Relaxed structures from a DFT study of these cases:
- an O vacancy near the interface of amorphous Al2O3 on amorphous InGa3Zn2O8
- an O vacancy with added H near the interface of amorphous Al2O3 on amorphous InGa3Zn2O8

They can include metastable forms and reference structures, such as a clean host or a free molecule. Learned potentials proposed many of the starting structures, and made any amorphous part.

A periodic cell (Al52Ga30HIn10O157Zn20, charge +1), relaxed in r2SCAN:
270
Lattice="11 0 0 0 11 0 0 0 25.3497" pbc="T T T"
Ga 8.432 4.019 0.207
O 7.839 9.403 0.238
O 0.238 9.861 0.252
In 2.537 3.895 0.425
Zn 7.471 0.329 0.715
Zn 3.599 0.683 0.675
O 5.645 7.192 0.75
Ga 5.548 5.222 0.968
Ga 3.493 7.357 0.959
O 1.521 7.709 1.011
Ga 9.538 9.153 0.97
O 3.694 5.484 1.126
O 9.065 5.569 1.102
O 5.749 3.186 1.202
In 0.127 6.178 1.39
Zn 10.93 2.844 1.639
O 8.985 2.904 1.572
O 0.294 0.929 1.734
O 2.938 2.263 1.671
O 3.238 10.076 1.67
Zn 1.365 10.094 1.932
O 8.93 10.592 2.146
O 6.216 0.354 2.203
O 9.898 7.838 2.288
O 0.828 4.377 2.351
Ga 6.024 2.11 2.624
Zn 8.342 6.424 2.747
O 3.929 7.819 2.747
O 6.009 5.502 2.799
O 7.274 8.005 3.113
Ga 10.192 0.401 3.229
Zn 8.722 3.671 3.289
Ga 5.631 7.286 3.316
Ga 3.814 9.811 3.396
Ga 2.825 2.017 3.471
In 7.248 10.026 3.497
O 0.334 9.883 3.621
O 0.922 6.692 3.702
O 4.633 2.544 3.87
O 7.285 2.468 3.913
Zn 4.778 4.589 3.927
Ga 10.726 8.097 3.941
O 2.814 0.307 4.043
Ga 1.275 4.762 4.094
O 9.981 1.944 4.265
O 8.714 5.258 4.291
Zn 2.771 7.115 4.267
O 5.372 9.735 4.365
O 1.77 2.919 4.629
O 3.087 5.216 4.656
O 8.7 10.725 4.89
O 2.906 8.886 4.999
O 5.129 7.204 5.136
Zn 1.602 10.357 5.146
Ga 8.277 1.555 5.216
Ga 5.454 2.445 5.583
O 5.887 4.25 5.627
O 10.059 8.01 5.615
O 0.512 4.715 5.817
Zn 10.665 2.937 5.91
Ga 4.575 8.834 5.952
O 6.617 1.11 6.059
In 7.791 5.006 6.206
Zn 4.78 5.868 6.418
O 8.72 2.872 6.511
In 2.419 3.855 6.569
Zn 10.738 6.34 6.613
O 4.021 2.425 6.748
In 9.146 9.597 6.688
O 0.548 10.297 6.697
O 4.509 10.434 6.961
O 7.106 9.177 7.172
O 1.357 7.049 7.441
Ga 6.285 10.8 7.377
O 0.927 2.469 7.458
O 9.187 5.721 7.483
O 6.306 6.012 7.636
O 3.631 5.089 7.749
Zn 1.47 0.589 7.796
O 4.21 8.038 7.768
Ga 0.86 8.732 7.771
O 8.877 0.265 8.081
O 10.115 8.814 8.45
Ga 4.432 1.922 8.464
In 8.037 2.222 8.509
O 6.123 1.176 8.67
Zn 2.883 6.701 8.721
Ga 3.848 9.783 8.655
In 6.188 7.827 8.755
O 3.142 0.729 8.889
O 2.021 9.527 8.902
Ga 5.447 4.835 8.95
O 7.122 4.008 9.087
Ga 0.367 2.746 9.243
Zn 8.768 5.141 9.264
O 9.647 3.231 9.546
O 5.503 9.725 9.57
O 0.261 0.874 9.714
O 4.499 3.298 9.668
O 1.623 3.962 9.824
Ga 9.591 10.948 9.799
Ga 9.507 7.907 9.92
O 4.854 6.309 9.955
O 7.783 7.31 9.964
Zn 1.927 0.043 10.381
O 10.07 6.231 10.373
Zn 6.292 0.246 10.557
O 8.201 1.016 10.558
O 2.11 6.929 10.617
Ga 3.083 3.347 10.836
O 9.802 9.479 10.977
In 0.75 5.401 11.196
O 3.027 9.797 11.309
O 2.451 1.746 11.512
In 9.152 2.601 11.685
Zn 7.851 6.31 11.737
Ga 4.443 6.367 11.766
Ga 2.21 8.294 11.892
O 0 3.534 12.048
O 3.54 4.675 12.045
O 5.318 1.022 12.05
O 8.197 4.458 12.14
O 6.087 6.903 12.406
Zn 3.685 0.153 12.536
O 10.288 1.054 12.808
Ga 1.068 1.537 12.784
Ga 9.862 9.113 12.837
O 3.5 7.47 12.979
O 8.511 7.842 12.953
O 0.64 8.335 12.983
O 0.674 5.644 13.299
Ga 6.185 1.858 13.404
O 1.968 0.043 13.49
Ga 6.75 8.237 13.538
O 8.031 2.106 13.62
O 5.987 3.669 13.678
Al 0.141 4.059 13.816
Zn 4.108 4.13 13.774
Al 7.827 4.089 13.832
O 6.571 10.032 13.778
O 1.357 2.789 14.045
Al 0.729 7.071 14.269
O 9.72 10.025 14.429
Ga 9.45 0.944 14.581
O 9.541 4.025 14.589
O 7.507 5.602 14.795
Al 3.762 7.502 14.821
O 4.215 5.702 15.019
O 5.523 1.356 15.116
O 5.788 7.609 15.095
O 3.397 9.306 15.091
Al 2.024 10.468 15.134
O 2.109 6.817 15.28
O 10.355 7.285 15.315
Al 6.49 10.84 15.315
O 3.31 3.431 15.516
Al 5.89 5.78 15.63
Al 8.803 6.487 15.717
Al 1.494 2.505 15.82
O 8.085 0.369 15.913
O 10.566 1.907 15.891
O 0.833 4.291 15.909
Al 2.543 5.132 15.858
Al 9.974 8.994 15.925
O 2.319 0.946 16.043
O 0.7 9.652 16.042
O 8.298 8.21 16.086
Al 4.821 2.699 16.165
Al 9.881 3.59 16.386
O 5.863 4.119 16.492
O 5.773 9.804 16.526
Al 6.626 8.208 16.729
Al 4.102 9.363 16.736
O 8.178 2.88 16.949
O 9.063 5.199 16.936
O 4.106 7.647 17.009
O 6.744 6.364 17.187
Al 7.397 4.426 17.363
Al 8.055 1.222 17.47
O 2.645 5.304 17.605
O 4.378 1.94 17.657
O 2.946 10.192 17.655
O 1.62 2.566 17.776
Al 1.191 9.62 17.777
Al 2.752 1.022 17.91
Al 2.937 6.975 18.137
O 10.275 9.118 18.137
O 10.403 3.487 18.241
O 6.623 0.631 18.328
O 1.478 7.955 18.255
Al 1.284 4.337 18.353
O 9.444 0.828 18.497
Al 0.01 1.813 18.547
O 6.941 8.537 18.456
O 0.979 0.218 18.592
O 0.221 5.726 18.686
Al 7.348 6.839 18.925
Al 9.559 5.062 19.026
Al 10.843 7.444 19.003
O 7.623 4.753 19.1
O 9.086 6.867 19.124
Al 5.206 1.555 19.199
Al 6.463 10.067 19.34
Al 9.538 10.255 19.35
O 4.816 9.348 19.626
O 3.469 0.937 19.673
O 3.57 6.788 19.756
O 6.047 2.89 20.136
O 2.021 4.221 20.061
O 6.059 6.422 20.075
O 8.032 10.076 20.224
O 0.56 1.91 20.27
Al 1.079 0.159 20.477
Al 6.229 4.686 20.512
O 5.766 0.436 20.612
Al 4.995 7.817 20.587
O 2.192 9.745 20.614
O 0.269 7.523 20.732
Al 3.88 10.467 20.67
O 9.826 4.769 20.809
Al 3.051 5.487 20.805
O 10.524 10.336 20.779
Al 1.431 3.035 21.25
O 4.474 4.595 21.394
Al 6.621 1.768 21.472
Al 1.837 8.145 21.539
Al 0.165 5.855 21.638
O 6.329 8.527 21.621
O 1.942 6.27 21.917
O 3.704 8.207 21.857
Al 7.671 9.544 21.874
O 8.321 2.262 21.951
O 7.263 4.84 22.037
Al 8.862 4.019 22.098
O 1.091 0.397 22.287
O 2.793 2.423 22.267
O 0.588 4.023 22.404
O 4.002 10.911 22.502
Al 10.712 10.177 22.582
Al 4.226 3.385 22.665
O 9.176 9.08 22.72
O 7.169 0.083 22.824
O 5.713 2.435 22.85
Al 2.568 0.807 23.051
O 10.177 6.185 23.05
O 0.913 8.834 23.105
Al 6.674 5.756 23.445
Al 4.41 7.943 23.413
Al 8.482 1.286 23.465
O 5.103 6.379 23.457
Al 5.462 10.813 23.534
Al 9.325 7.544 23.589
O 10.007 0.458 23.864
O 9.308 3.813 23.879
O 7.672 7.109 24.036
Al 0.077 4.067 24.051
O 5.55 9.156 24.122
O 4.123 3.487 24.426
O 3.153 8.174 24.631
O 2.114 0.483 24.705
Al 5.776 2.593 24.777
Al 1.437 8.642 24.797
O 5.168 0.862 24.917
O 7.574 1.887 24.857
O 6.732 4.594 24.853
O 0.508 2.605 25.032
O 0.987 5.156 25.076
H 9.979 7.884 25.098
Al 6.676 8.191 25.082
Al 0.382 0.777 25.163

A periodic cell (Al52Ga30HIn10O157Zn20, charge +2, net moment 1 μB), relaxed in r2SCAN:
270
Lattice="11 0 0 0 11 0 0 0 25.3497" pbc="T T T"
Ga 8.448 4.019 0.197
O 7.864 9.412 0.23
O 0.244 9.857 0.259
In 2.547 3.899 0.453
Zn 7.509 0.348 0.737
Zn 3.602 0.676 0.683
O 5.647 7.181 0.748
Ga 5.555 5.217 0.98
Ga 3.492 7.352 0.973
O 1.526 7.69 1.009
Ga 9.549 9.159 0.989
O 3.703 5.482 1.144
O 9.075 5.572 1.084
O 5.734 3.19 1.2
In 0.133 6.169 1.382
O 9 2.903 1.556
O 0.288 0.922 1.742
O 2.933 2.251 1.673
Zn 10.942 2.834 1.655
O 3.24 10.054 1.654
Zn 1.378 10.15 1.963
O 8.931 10.601 2.147
O 6.216 0.356 2.192
O 0.853 4.372 2.338
O 9.904 7.834 2.288
Ga 6.018 2.111 2.621
Zn 8.349 6.433 2.736
O 6.024 5.501 2.806
O 3.939 7.816 2.754
O 7.274 8.018 3.085
Ga 10.181 0.396 3.257
Zn 8.727 3.677 3.274
Ga 5.642 7.284 3.324
Ga 3.817 9.799 3.386
Ga 2.829 2.017 3.478
In 7.243 10.035 3.5
O 0.33 9.883 3.627
O 0.929 6.688 3.697
O 4.635 2.542 3.872
O 7.292 2.475 3.892
Zn 4.784 4.59 3.926
Ga 10.735 8.092 3.941
O 2.796 0.294 4.008
Ga 1.286 4.763 4.09
O 9.987 1.964 4.258
O 8.728 5.267 4.272
Zn 2.774 7.114 4.273
O 5.371 9.749 4.365
O 1.774 2.922 4.631
O 3.096 5.218 4.655
O 8.714 10.744 4.872
O 2.913 8.886 4.997
O 5.15 7.215 5.141
Zn 1.61 10.354 5.149
Ga 8.279 1.577 5.206
Ga 5.452 2.452 5.586
O 5.897 4.254 5.621
O 10.067 8.02 5.615
O 0.522 4.726 5.814
Zn 10.671 2.947 5.909
O 6.624 1.118 6.046
Ga 4.58 8.843 5.952
In 7.802 5.023 6.185
Zn 4.795 5.87 6.412
O 8.72 2.896 6.496
In 2.423 3.867 6.575
Zn 10.751 6.351 6.612
O 4.022 2.431 6.749
In 9.156 9.612 6.674
O 0.562 10.312 6.701
O 4.512 10.449 6.958
O 7.116 9.19 7.163
Ga 6.29 10.811 7.366
O 0.931 2.479 7.455
O 9.189 5.745 7.47
O 1.356 7.066 7.455
O 6.321 6.016 7.631
O 3.643 5.101 7.744
Zn 1.488 0.608 7.792
O 4.222 8.053 7.761
Ga 0.868 8.753 7.781
O 8.888 0.288 8.053
Ga 4.441 1.934 8.465
In 8.037 2.235 8.484
O 10.119 8.862 8.458
O 6.131 1.185 8.661
Zn 2.907 6.723 8.7
In 6.2 7.837 8.743
Ga 3.857 9.798 8.655
O 3.149 0.747 8.901
Ga 5.465 4.847 8.948
O 2.033 9.541 8.913
O 7.134 4.015 9.108
Ga 0.372 2.759 9.241
Zn 8.779 5.149 9.243
O 9.646 3.236 9.52
O 5.51 9.729 9.569
O 0.268 0.889 9.716
O 4.518 3.312 9.666
O 1.645 3.979 9.791
Ga 9.606 10.943 9.762
O 4.87 6.324 9.946
Ga 9.51 7.918 9.907
O 7.79 7.32 9.963
O 10.089 6.245 10.342
Zn 1.927 0.067 10.388
Zn 6.301 0.247 10.548
O 8.211 1.002 10.541
O 2.151 6.964 10.61
Ga 3.098 3.371 10.821
O 9.81 9.489 10.969
In 0.789 5.441 11.133
O 3.031 9.834 11.326
O 2.462 1.791 11.536
In 9.129 2.594 11.641
Zn 7.854 6.312 11.724
Ga 4.446 6.39 11.749
O 0.004 3.534 11.941
Ga 2.228 8.323 11.893
O 5.332 1.04 12.039
O 3.532 4.704 12.035
O 8.242 4.471 12.156
O 6.094 6.902 12.406
Zn 3.688 0.198 12.534
O 10.299 1.124 12.829
Ga 1.082 1.601 12.806
Ga 9.867 9.112 12.813
O 3.509 7.483 12.98
O 8.523 7.838 12.954
O 0.657 8.352 12.983
O 0.635 5.656 13.253
Ga 6.188 1.88 13.392
O 1.966 0.103 13.496
Ga 6.758 8.245 13.523
O 8.034 2.134 13.625
Al 0.046 4.071 13.646
O 5.99 3.691 13.669
Al 7.832 4.093 13.835
Zn 4.115 4.164 13.758
O 6.587 10.039 13.768
O 1.276 2.892 14.086
Al 0.736 7.066 14.243
O 9.726 10.043 14.395
Ga 9.457 0.968 14.576
O 9.57 4.059 14.604
O 7.52 5.601 14.806
Al 3.764 7.51 14.818
O 4.23 5.715 15.026
O 5.533 1.368 15.102
O 5.808 7.62 15.089
O 3.381 9.322 15.07
Al 2.011 10.488 15.122
O 2.108 6.791 15.262
O 10.371 7.29 15.301
Al 6.505 10.856 15.298
O 3.309 3.44 15.5
Al 5.903 5.794 15.627
Al 8.822 6.488 15.704
Al 1.462 2.515 15.848
O 8.101 0.378 15.908
O 10.565 1.917 15.912
Al 2.581 5.134 15.882
Al 9.974 9.005 15.869
O 2.311 0.961 16.037
O 0.689 9.668 16.041
Al 4.827 2.712 16.144
O 8.317 8.214 16.081
O 0.872 4.289 16.192
Al 9.902 3.603 16.405
O 5.869 4.13 16.489
O 5.785 9.824 16.515
Al 6.638 8.223 16.715
Al 4.108 9.398 16.7
O 8.188 2.894 16.947
O 9.08 5.219 16.952
O 4.112 7.681 16.971
O 6.751 6.377 17.191
Al 7.404 4.438 17.357
Al 8.073 1.232 17.465
O 4.388 1.947 17.635
O 2.709 5.332 17.628
O 2.951 10.199 17.65
O 1.617 2.517 17.817
Al 1.193 9.629 17.769
Al 2.762 1.03 17.905
Al 2.97 7.01 18.115
Al 1.26 4.339 18.218
O 1.485 7.957 18.248
O 10.281 9.102 18.156
O 6.638 0.646 18.33
O 10.384 3.479 18.278
O 6.963 8.552 18.446
O 9.447 0.818 18.512
O 0.971 0.193 18.623
Al 0.013 1.808 18.575
O 0.225 5.727 18.727
Al 7.354 6.85 18.922
Al 10.833 7.444 18.912
Al 9.555 5.038 19.045
O 7.63 4.763 19.099
Al 5.217 1.578 19.175
O 9.101 6.869 19.171
Al 6.479 10.079 19.327
Al 9.541 10.245 19.36
O 3.483 0.961 19.658
O 3.604 6.824 19.729
O 4.842 9.355 19.653
O 2 4.204 20.001
O 6.042 2.908 20.132
O 6.073 6.435 20.079
O 8.033 10.073 20.243
O 0.536 1.887 20.307
Al 1.082 0.144 20.491
Al 6.224 4.699 20.506
O 5.758 0.451 20.605
Al 5.006 7.822 20.607
O 2.243 9.768 20.631
Al 3.048 5.468 20.666
O 0.289 7.529 20.724
Al 3.933 10.525 20.665
O 9.802 4.721 20.834
O 10.554 10.249 20.786
Al 1.452 3.033 21.217
O 4.43 4.609 21.369
Al 6.597 1.78 21.473
Al 1.904 8.248 21.595
Al 0.104 5.746 21.665
O 1.846 6.341 21.702
O 6.322 8.509 21.667
O 3.709 8.158 21.895
Al 7.662 9.534 21.892
O 8.301 2.236 21.954
O 7.24 4.836 22.041
Al 8.805 3.979 22.107
O 1.088 0.378 22.298
O 2.793 2.411 22.252
O 0.667 4.068 22.403
O 4.01 10.905 22.506
Al 10.707 10.176 22.609
Al 4.209 3.402 22.662
O 9.178 9.074 22.726
O 7.152 0.067 22.835
O 5.703 2.462 22.844
O 10.172 6.228 23.032
Al 2.57 0.801 23.057
O 0.936 8.834 23.11
Al 4.441 7.924 23.446
Al 8.462 1.254 23.47
Al 6.669 5.752 23.462
O 5.087 6.341 23.463
Al 9.31 7.552 23.625
Al 5.457 10.801 23.559
O 9.999 0.446 23.865
O 9.331 3.818 23.854
Al 0.104 4.019 24.054
O 7.661 7.107 24.053
O 5.553 9.151 24.157
O 4.108 3.497 24.421
O 3.157 8.156 24.633
O 2.114 0.46 24.706
Al 5.767 2.603 24.775
Al 1.453 8.653 24.823
O 5.154 0.877 24.909
O 7.571 1.889 24.852
O 6.744 4.582 24.853
O 0.51 2.576 25.027
O 0.995 5.138 25.058
H 9.993 7.881 25.106
Al 6.691 8.197 25.118
Al 0.383 0.76 25.175

A periodic cell (Al52Ga30HIn10O157Zn20, charge +1), relaxed in r2SCAN:
270
Lattice="11 0 0 0 11 0 0 0 25.3497" pbc="T T T"
Al 0.458 1.133 0.034
O 7.76 9.611 0.012
Ga 8.385 3.92 0.088
In 2.462 3.833 0.339
O 0.264 10.226 0.294
Ga 9.471 10.196 0.369
Zn 6.981 0.38 0.514
Zn 3.554 0.685 0.701
Ga 5.585 5.182 0.938
O 5.997 7.089 0.865
O 5.674 3.206 1.125
O 3.732 5.358 1.136
Ga 3.18 7.136 1.071
In 10.911 6.235 1.32
O 1.471 7.584 1.54
Zn 1.42 9.517 1.586
O 3.012 2.315 1.664
O 3.249 10.094 1.692
O 0.232 1.351 1.835
O 8.7 3.521 1.822
O 8.866 10.801 2.069
O 6.048 0.422 2.183
Zn 10.524 3.078 2.304
O 0.715 4.603 2.441
Ga 5.887 2.178 2.601
O 9.82 7.412 2.61
O 4.013 7.746 2.63
O 6.094 5.379 2.815
Ga 5.745 7.267 3.007
Ga 10.276 0.395 3.131
O 7.27 8.18 3.23
Zn 7.84 4.32 3.329
Ga 2.728 2.109 3.434
Ga 3.824 10.009 3.417
In 7.24 10.204 3.444
O 0.389 9.886 3.479
O 7.154 2.538 3.909
O 4.562 2.624 3.877
Ga 10.924 8.119 3.881
Zn 4.752 4.642 3.958
O 2.811 0.45 4.102
Zn 8.534 7.08 4.096
O 10.032 1.964 4.186
Ga 1.28 4.936 4.181
O 1.113 6.826 4.301
Zn 3.008 7.181 4.288
O 5.385 9.955 4.388
O 1.69 3.023 4.591
O 8.582 5.329 4.719
O 3.137 5.212 4.766
O 8.696 10.823 4.846
O 2.978 9.019 4.928
O 5.112 7.281 4.998
Zn 1.571 10.389 5.049
Ga 8.337 1.691 5.098
Ga 5.475 2.503 5.546
O 9.85 8.026 5.453
O 5.89 4.302 5.673
Zn 10.754 2.921 5.819
O 0.531 4.718 5.931
Ga 4.639 8.924 5.88
O 6.7 1.24 6.085
Zn 4.797 5.971 6.34
O 8.827 2.881 6.497
In 2.459 3.876 6.569
In 7.752 4.938 6.595
Zn 10.724 6.372 6.563
In 9.166 9.671 6.617
O 0.513 10.272 6.612
O 4.053 2.449 6.751
O 4.545 10.501 6.958
O 7.124 9.237 7.158
Ga 6.323 10.871 7.28
O 0.987 2.411 7.439
O 1.307 7.079 7.502
O 9.229 5.919 7.649
O 6.259 6.151 7.633
Zn 1.552 0.55 7.73
O 3.686 5.14 7.742
O 4.206 8.107 7.733
Ga 0.851 8.77 7.758
O 8.943 0.275 8.058
In 8.08 2.175 8.424
Ga 4.501 1.949 8.454
O 10.113 8.902 8.463
Ga 3.882 9.84 8.629
O 6.17 1.158 8.678
O 7.148 4.045 8.731
Zn 2.907 6.762 8.662
In 6.199 7.909 8.768
O 2.022 9.676 8.789
O 3.203 0.789 8.928
Ga 5.399 4.897 8.857
Ga 0.391 2.72 9.195
Zn 8.902 5.075 9.32
O 9.655 3.209 9.517
O 5.462 9.71 9.646
O 4.577 3.335 9.666
O 0.262 0.894 9.762
O 1.644 3.957 9.787
Ga 9.642 10.884 9.759
Ga 9.505 7.893 9.867
O 4.873 6.341 9.951
O 7.766 7.408 10.022
Zn 1.939 0.1 10.36
Zn 6.346 0.216 10.528
O 8.247 0.958 10.545
O 10.028 6.251 10.504
O 2.079 6.98 10.558
Ga 3.124 3.366 10.791
O 9.852 9.445 10.987
In 0.797 5.423 11.141
O 2.988 9.812 11.279
O 2.504 1.792 11.54
In 9.175 2.524 11.651
Zn 7.93 6.305 11.719
Ga 4.513 6.359 11.749
Ga 2.216 8.296 11.864
O 5.373 1.004 12.026
O 0.007 3.527 11.952
O 3.55 4.695 12.022
O 8.22 4.407 12.106
O 6.145 6.835 12.446
Zn 3.73 0.155 12.464
O 10.354 1.079 12.849
Ga 1.135 1.561 12.81
Ga 9.899 9.071 12.832
O 3.536 7.469 12.927
O 8.567 7.784 13.004
O 0.69 8.325 13.011
O 0.681 5.633 13.277
Ga 6.221 1.826 13.389
O 2.052 0.08 13.49
Ga 6.804 8.199 13.546
O 8.066 2.091 13.621
O 6.002 3.635 13.668
Al 0.08 4.049 13.656
Zn 4.126 4.119 13.737
Al 7.839 4.06 13.802
O 6.611 9.993 13.77
O 1.309 2.862 14.077
Al 0.766 7.045 14.275
O 9.742 9.992 14.426
Ga 9.494 0.906 14.581
O 9.584 4.035 14.592
Al 3.798 7.477 14.74
O 7.528 5.564 14.787
O 4.251 5.685 14.999
O 5.561 1.319 15.099
O 5.794 7.589 15.095
O 3.438 9.26 15.086
Al 2.091 10.463 15.11
O 2.162 6.781 15.272
O 10.404 7.249 15.34
Al 6.531 10.805 15.301
O 3.342 3.413 15.497
Al 5.916 5.769 15.616
Al 8.839 6.452 15.679
Al 1.505 2.503 15.837
O 8.121 0.341 15.906
O 10.592 1.893 15.906
Al 2.636 5.12 15.897
Al 10.003 8.964 15.939
O 2.348 0.949 16.032
O 8.31 8.161 16.047
O 0.754 9.65 15.981
Al 4.857 2.669 16.124
O 0.932 4.264 16.168
Al 9.883 3.545 16.388
O 5.873 4.101 16.468
O 5.821 9.778 16.525
Al 6.657 8.178 16.735
Al 4.154 9.32 16.723
O 8.179 2.848 16.945
O 9.052 5.161 16.929
O 4.189 7.637 17.12
O 6.751 6.341 17.188
Al 7.39 4.397 17.341
Al 8.092 1.185 17.463
O 4.436 1.919 17.627
O 3.008 10.185 17.623
O 2.758 5.299 17.663
Al 1.249 9.624 17.695
O 1.658 2.515 17.839
Al 2.807 1.013 17.891
O 10.255 9.067 17.978
O 10.389 3.43 18.248
Al 1.243 4.335 18.163
Al 2.956 6.987 18.168
O 1.492 7.966 18.174
O 6.676 0.583 18.335
O 0.176 5.717 18.45
O 9.49 0.773 18.475
O 7.029 8.52 18.461
O 1.017 0.18 18.561
Al 0.043 1.775 18.556
Al 9.562 5.052 18.924
Al 7.35 6.799 18.927
Al 10.873 7.396 18.885
O 7.609 4.745 19.08
O 9.102 6.851 19.14
Al 5.262 1.526 19.167
Al 9.57 10.17 19.26
Al 6.542 10.031 19.361
O 3.517 0.923 19.637
O 4.925 9.262 19.708
O 3.274 6.893 19.909
O 5.978 6.376 20.033
O 6.103 2.809 20.135
O 1.794 4.316 20.104
O 0.535 1.804 20.318
O 8.121 10.104 20.255
Al 1.139 0.069 20.42
Al 6.215 4.611 20.472
O 2.333 9.713 20.522
O 5.749 0.362 20.582
O 0.517 7.253 20.557
O 10.698 10.002 20.578
O 9.837 4.735 20.723
Al 3.984 10.486 20.65
Al 3.034 5.398 20.79
Al 5.211 7.837 20.762
Al 2.152 8.003 21.186
Al 1.315 3.03 21.271
O 4.443 4.484 21.278
Al 6.629 1.604 21.522
Al 0.238 5.692 21.492
O 6.599 8.44 21.674
O 8.331 2.115 21.822
Al 8.83 3.855 21.873
O 3.87 8.168 21.922
Al 7.823 9.597 21.942
O 7.307 4.799 21.952
O 2.097 6.132 22.121
O 2.705 2.344 22.17
O 1.02 0.15 22.303
Al 0.027 9.649 22.312
O 0.522 4.051 22.441
O 3.964 10.896 22.504
Al 4.171 3.283 22.572
O 7.072 0.048 22.803
O 5.69 2.413 22.798
O 1.199 8.443 22.805
O 9.374 9.073 22.776
Al 2.481 0.754 23.041
O 10.561 6.334 23.041
Al 6.789 5.746 23.382
O 5.211 6.311 23.354
Al 4.374 7.779 23.537
Al 5.419 10.697 23.525
Al 8.66 1.734 23.59
O 9.266 3.512 23.609
Al 1.554 6.883 23.697
Al 9.473 7.509 23.744
O 7.778 7.115 23.989
Al 10.908 4.381 24.142
O 5.431 9.047 24.22
O 4.069 3.476 24.316
O 9.805 0.768 24.479
O 3.002 7.545 24.593
O 2.132 0.871 24.714
Al 5.688 2.638 24.703
O 6.754 4.625 24.789
O 1.259 5.501 24.815
O 5.196 0.821 24.891
O 7.486 2.089 24.879
O 0.56 2.975 25.096
Al 6.765 8.175 25.075
H 10.119 7.997 25.155
O 9.715 5.236 25.305
